Relaxed structures: F-43m GaAs(111)A on R-3m MgAl2Se4(0001)

4 cells of GaAs(111)A on 4 of MgAl2Se4(0001), with [10-1] along [1-210]; the film is strained by −3.0% and −3.0% in the plane and +1.5% along its normal. The learned potential PET-MAD placed the film on the substrate, for up to three pairs of terminations. DFT then relaxed up to 6 Å on each side of the interface, with the rest of the substrate held and the rest of the film rigid, and the same atoms of each slab alone.

The interface (16 Al, 28 As, 28 Ga, 8 Mg and 32 Se atoms), relaxed in r2SCAN+rVV10:
112
Lattice="7.7483 0 0 -3.8742 6.7102 0 0 0 60.48" pbc="T T F"
Se 1.94 1.104 6.779
Se 5.815 1.104 6.779
Se 0.003 4.459 6.779
Se 3.877 4.459 6.779
Al 0.003 2.222 7.838
Al 3.877 2.222 7.838
Al -1.935 5.577 7.838
Al 1.94 5.577 7.838
Se 0.001 2.236 10.122
Se 3.875 2.236 10.122
Se -1.936 5.591 10.122
Se 1.938 5.591 10.122
Mg 1.937 1.118 11.556
Mg 5.811 1.118 11.556
Mg 0 4.473 11.556
Mg 3.874 4.473 11.556
Se 0 0 12.988
Se 3.874 0 12.988
Se -1.937 3.355 12.988
Se 1.937 3.355 12.988
Al 0 0 15.273
Al 3.874 0 15.273
Al -1.937 3.355 15.273
Al 1.937 3.355 15.273
Se 1.937 1.118 16.325
Se 5.811 1.118 16.325
Se 0 4.473 16.325
Se 3.874 4.473 16.325
Se 0 0 19.643
Se 3.874 0 19.643
Se -1.937 3.355 19.643
Se 1.937 3.355 19.643
Al 1.937 1.118 20.696
Al 5.811 1.118 20.696
Al 0 4.473 20.696
Al 3.874 4.473 20.696
Se 1.937 1.118 22.98
Se 5.811 1.118 22.98
Se 0 4.473 22.98
Se 3.874 4.473 22.98
Mg 0 0 24.413
Mg 3.874 0 24.413
Mg -1.937 3.355 24.413
Mg 1.937 3.355 24.413
Se -0.002 2.236 25.848
Se 3.875 2.236 25.848
Se 1.937 5.593 25.848
Se -1.937 5.592 25.854
Al 0.018 2.248 28.133
Al 3.851 2.248 28.133
Al -1.939 5.59 28.139
Al 1.935 5.565 28.133
Se 3.876 0.001 29.175
Se 7.743 0.001 29.176
Se 5.809 3.349 29.178
Se 1.935 3.353 29.207
Ga 4.013 0.081 32.374
Ga 7.586 0.076 32.373
Ga 5.795 3.168 32.373
As 0.28 2.396 32.5
As 3.56 2.401 32.5
As 1.924 5.243 32.501
As -1.948 5.58 32.593
Ga -0.004 2.232 34.968
Ga 3.852 2.233 34.968
Ga 1.925 5.573 34.968
Ga -1.949 5.582 35.07
As 1.924 1.123 35.893
As 5.798 1.11 35.861
As 0.001 4.457 35.894
As 3.85 4.457 35.894
Ga 1.927 1.11 38.32
Ga 5.801 1.11 38.32
Ga -0.01 4.465 38.32
Ga 3.864 4.465 38.32
As 1.927 3.346 39.189
As 5.801 3.346 39.189
As -0.01 6.701 39.189
As 3.864 6.701 39.189
Ga 1.927 3.347 41.632
Ga 5.801 3.347 41.632
Ga -0.01 6.702 41.632
Ga 3.864 6.702 41.632
As -0.01 2.228 42.501
As 3.864 2.228 42.501
As -1.947 5.583 42.501
As 1.927 5.583 42.501
Ga -0.01 2.228 44.943
Ga 3.864 2.228 44.943
Ga -1.947 5.583 44.943
Ga 1.927 5.583 44.943
As 1.927 1.109 45.813
As 5.801 1.109 45.813
As -0.01 4.465 45.813
As 3.864 4.465 45.813
Ga 1.927 1.11 48.255
Ga 5.801 1.11 48.255
Ga -0.01 4.465 48.255
Ga 3.864 4.465 48.255
As 1.932 3.344 49.065
As 5.796 3.343 49.066
As -0.009 6.707 49.064
As 3.864 6.702 49.275
Ga 3.864 0.136 51.48
Ga 2.052 3.271 51.484
Ga 5.669 3.273 51.482
Ga 3.852 6.704 51.916
As -0.016 2.347 52.417
As -1.852 5.527 52.411
As 1.821 5.519 52.422
As 3.863 2.225 52.645
Ga -0.022 4.465 53.708

The strained slab of F-43m GaAs(111)A alone (28 As and 28 Ga atoms), relaxed in r2SCAN+rVV10:
56
Lattice="7.7483 0 0 -3.8742 6.7102 0 0 0 34.56" pbc="T T F"
Ga 4.017 0.08 6.659
Ga 7.579 0.076 6.659
As 0.28 2.392 6.711
As 3.561 2.397 6.71
Ga 5.796 3.159 6.659
As 1.923 5.239 6.711
As -1.95 5.578 6.806
Ga -0.001 2.232 9.19
Ga 3.854 2.233 9.188
Ga 1.927 5.572 9.189
Ga -1.947 5.582 9.293
As 1.927 1.123 10.117
As 5.8 1.109 10.088
As 0.002 4.457 10.117
As 3.852 4.458 10.117
Ga 1.929 1.11 12.545
Ga 5.804 1.11 12.545
Ga -0.008 4.465 12.545
Ga 3.866 4.465 12.545
As 1.929 3.347 13.414
As 5.803 3.347 13.414
As -0.008 6.702 13.414
As 3.866 6.702 13.414
Ga 1.929 3.347 15.857
Ga 5.803 3.347 15.857
Ga -0.008 6.702 15.857
Ga 3.866 6.702 15.857
As -0.008 2.228 16.726
As 3.866 2.228 16.726
As -1.945 5.583 16.726
As 1.929 5.583 16.726
Ga -0.008 2.229 19.168
Ga 3.866 2.229 19.168
Ga -1.945 5.584 19.168
Ga 1.929 5.584 19.168
As 1.929 1.11 20.038
As 5.803 1.11 20.038
As -0.008 4.465 20.038
As 3.866 4.465 20.038
Ga 1.929 1.11 22.48
Ga 5.804 1.11 22.48
Ga -0.008 4.465 22.48
Ga 3.866 4.465 22.48
As 1.934 3.344 23.29
As 5.798 3.344 23.291
As -0.007 6.707 23.289
As 3.867 6.702 23.5
Ga 3.866 0.136 25.705
Ga 2.054 3.271 25.709
Ga 5.671 3.274 25.707
Ga 3.854 6.705 26.141
As -0.014 2.347 26.642
As -1.85 5.527 26.636
As 1.823 5.519 26.647
As 3.865 2.226 26.87
Ga -0.02 4.465 27.933

The interface (16 Al, 28 As, 28 Ga, 8 Mg and 32 Se atoms), relaxed in r2SCAN+rVV10:
112
Lattice="7.7483 0 0 -3.8742 6.7102 0 0 0 61.44" pbc="T T F"
Se 1.94 1.104 6.653
Se 5.815 1.104 6.653
Se 0.003 4.459 6.653
Se 3.877 4.459 6.653
Al 0.003 2.222 7.712
Al 3.877 2.222 7.712
Al -1.935 5.577 7.712
Al 1.94 5.577 7.712
Se 0.001 2.236 9.996
Se 3.875 2.236 9.996
Se -1.936 5.591 9.996
Se 1.938 5.591 9.996
Mg 1.937 1.118 11.43
Mg 5.811 1.118 11.43
Mg 0 4.473 11.43
Mg 3.874 4.473 11.43
Se 0 0 12.862
Se 3.874 0 12.862
Se -1.937 3.355 12.862
Se 1.937 3.355 12.862
Al 0 0 15.147
Al 3.874 0 15.147
Al -1.937 3.355 15.147
Al 1.937 3.355 15.147
Se 1.937 1.118 16.199
Se 5.811 1.118 16.199
Se 0 4.473 16.199
Se 3.874 4.473 16.199
Se 0 0 19.518
Se 3.874 0 19.518
Se -1.937 3.355 19.518
Se 1.937 3.355 19.518
Al 1.937 1.118 20.57
Al 5.811 1.118 20.57
Al 0 4.473 20.57
Al 3.874 4.473 20.57
Se 1.937 1.118 22.855
Se 5.811 1.118 22.855
Se 0 4.473 22.855
Se 3.874 4.473 22.855
Mg 0 0 24.287
Mg 3.874 0 24.287
Mg -1.937 3.355 24.287
Mg 1.937 3.355 24.287
Se 0 2.236 25.744
Se 3.874 2.232 25.716
Se -1.934 5.593 25.716
Se 1.934 5.593 25.716
Al 0.001 2.234 28.037
Al 3.875 2.239 27.999
Al -1.94 5.588 27.999
Al 1.942 5.588 27.999
Se 1.954 3.363 29.059
Se 5.796 3.362 29.059
Se 0.001 6.708 29.068
Se 3.874 6.689 29.059
As 0.007 2.234 31.909
Ga 0.005 0.35 33.651
Ga -1.623 3.176 33.652
Ga 1.636 3.177 33.651
Ga 0.005 6.71 34.226
As 3.881 2.351 34.432
As -2.03 5.532 34.432
As 2.041 5.533 34.432
As 0.007 2.233 35.147
Ga 3.882 2.26 37.002
Ga -1.95 5.577 37.002
Ga 1.967 5.577 37.002
Ga 0.008 2.235 37.42
As 1.945 1.116 37.975
As 5.82 1.116 37.975
As 0.008 4.471 37.975
As 3.883 4.471 37.975
Ga 1.946 1.117 40.417
Ga 5.82 1.117 40.417
Ga 0.009 4.472 40.417
Ga 3.883 4.472 40.417
As -1.929 3.353 41.287
As 1.945 3.353 41.287
As -3.866 6.708 41.287
As 0.008 6.708 41.287
Ga -1.928 3.353 43.729
Ga 1.946 3.353 43.729
Ga -3.865 6.708 43.729
Ga 0.009 6.708 43.729
As 0.008 2.235 44.599
As 3.882 2.235 44.599
As -1.929 5.59 44.599
As 1.945 5.59 44.599
Ga 0.009 2.235 47.041
Ga 3.883 2.235 47.041
Ga -1.928 5.59 47.041
Ga 1.946 5.59 47.041
As 1.945 1.116 47.91
As 5.82 1.116 47.91
As 0.008 4.471 47.91
As 3.883 4.471 47.91
Ga 1.928 1.109 50.358
Ga 5.828 1.109 50.359
Ga 0.005 4.472 50.358
Ga 3.878 4.484 50.358
As 3.878 0.016 51.237
As 1.957 3.342 51.237
As 5.8 3.343 51.238
As -3.87 6.706 51.215
Ga -1.559 3.566 53.656
Ga 1.568 3.563 53.656
Ga 0.005 6.275 53.656
Ga -3.871 6.705 53.657
As 0.002 2.158 54.796
As -1.994 5.621 54.791
As 2.004 5.623 54.796

The strained slab of F-43m GaAs(111)A alone (28 As and 28 Ga atoms), relaxed in r2SCAN+rVV10:
56
Lattice="7.7483 0 0 -3.8742 6.7102 0 0 0 36" pbc="T T F"
As 3.881 2.234 6.528
Ga 3.881 0.36 8.292
Ga 2.261 3.171 8.293
Ga 5.503 3.172 8.293
Ga 0.007 0 8.904
As 0.007 2.354 9.084
As -1.829 5.531 9.084
As 1.844 5.532 9.084
As 3.882 2.233 9.795
Ga 0.011 2.261 11.65
Ga -1.903 5.576 11.651
Ga 1.925 5.576 11.65
Ga 3.885 2.235 12.069
As 1.948 1.116 12.624
As 5.822 1.116 12.624
As 0.011 4.471 12.624
As 3.885 4.471 12.624
Ga 1.948 1.117 15.066
Ga 5.823 1.117 15.066
Ga 0.011 4.472 15.066
Ga 3.886 4.472 15.066
As -1.926 3.353 15.935
As 1.948 3.353 15.935
As -3.863 6.708 15.935
As 0.011 6.708 15.935
Ga -1.926 3.353 18.378
Ga 1.948 3.353 18.378
Ga -3.863 6.708 18.378
Ga 0.011 6.708 18.378
As 0.011 2.235 19.247
As 3.885 2.235 19.247
As -1.926 5.59 19.247
As 1.948 5.59 19.247
Ga 0.011 2.235 21.69
Ga 3.886 2.235 21.69
Ga -1.926 5.59 21.69
Ga 1.949 5.59 21.69
As 1.948 1.116 22.559
As 5.822 1.116 22.559
As 0.011 4.471 22.559
As 3.885 4.471 22.559
Ga 1.931 1.108 25.007
Ga 5.831 1.109 25.008
Ga 0.007 4.472 25.006
Ga 3.881 4.484 25.007
As 3.881 0.016 25.886
As 1.96 3.342 25.886
As 5.803 3.343 25.887
As -3.867 6.706 25.863
Ga -1.556 3.565 28.305
Ga 1.571 3.563 28.305
Ga 0.008 6.275 28.305
Ga -3.869 6.704 28.306
As 0.005 2.158 29.445
As -1.991 5.621 29.439
As 2.007 5.622 29.445
